Relaxed structures from a DFT study of the recoil ejection of F from the surface of Si(100)-(2×1), with one H on each dimer atom, then modified (H replaced by F: 1.7 per nm²)

They can include metastable forms, forms that only their symmetry keeps from distorting, and reference structures, such as a clean host or a free molecule. Many lattices were held, and may come from another functional. Learned potentials proposed many of the starting structures, and made any amorphous part.

A slab (2 F, 22 H and 56 Si atoms), relaxed in r2SCAN with the first 32 atoms held:
80
Lattice="10.8715 0 0 0 10.8715 0 0 0 24.4" pbc="T T F"
H 0.806 0.806 2.006
H 6.239 0.804 2
H 1.912 1.912 2.006
H 7.35 1.914 2
H 3.524 3.524 2.006
H 8.957 3.522 2
H 4.63 4.63 2.006
H 10.068 4.632 2
H 0.804 6.239 2
H 6.242 6.242 2.006
H 7.348 7.348 2.006
H 1.914 7.35 2
H 3.522 8.957 2
H 8.959 8.959 2.006
H 4.632 10.068 2
H 10.066 10.066 2.006
Si 0 0 2.928
Si 5.436 0 2.928
Si 2.718 2.718 2.928
Si 8.154 2.718 2.928
Si 0 5.436 2.928
Si 5.436 5.436 2.928
Si 2.718 8.154 2.928
Si 8.154 8.154 2.928
Si 4.077 1.359 4.287
Si 9.513 1.359 4.287
Si 1.359 4.077 4.287
Si 6.795 4.077 4.287
Si 4.077 6.795 4.287
Si 9.513 6.795 4.287
Si 1.359 9.513 4.287
Si 6.795 9.513 4.287
Si 8.129 0.025 5.643
Si 5.458 2.696 5.643
Si 10.852 2.738 5.643
Si 8.177 5.413 5.643
Si 2.693 5.461 5.643
Si 0.022 8.132 5.643
Si 5.416 8.173 5.643
Si 2.741 10.849 5.643
Si 1.361 1.357 6.922
Si 4.075 4.079 6.915
Si 6.797 6.793 6.922
Si 9.511 9.515 6.915
Si 6.793 1.361 7.084
Si 9.514 4.076 7.078
Si 1.357 6.797 7.084
Si 4.078 9.511 7.078
Si 10.863 0.002 8.236
Si 2.716 2.726 8.236
Si 5.427 5.438 8.236
Si 8.152 8.162 8.236
Si 5.432 -0.001 8.48
Si 8.155 2.722 8.48
Si 10.867 5.435 8.48
Si 2.719 8.158 8.48
Si 9.584 1.289 9.727
Si 3.996 1.429 9.723
Si 1.429 4.006 9.727
Si 6.725 4.159 9.723
Si 4.149 6.725 9.727
Si 9.431 6.865 9.723
Si 6.865 9.441 9.727
Si 1.289 9.595 9.723
Si 0.501 2.217 10.948
Si 4.916 3.238 10.914
Si 3.21 4.943 10.945
Si 5.937 7.653 10.948
Si 10.352 8.674 10.914
Si 8.646 10.379 10.945
Si 2.204 0.515 10.95
Si 7.639 5.95 10.95
H 2.586 0.132 12.338
H 0.123 2.595 12.339
H 2.853 5.301 12.347
H 8.021 5.568 12.338
H 5.559 8.031 12.339
H 8.288 10.738 12.347
F 5.327 2.826 12.427
F 10.763 8.261 12.427
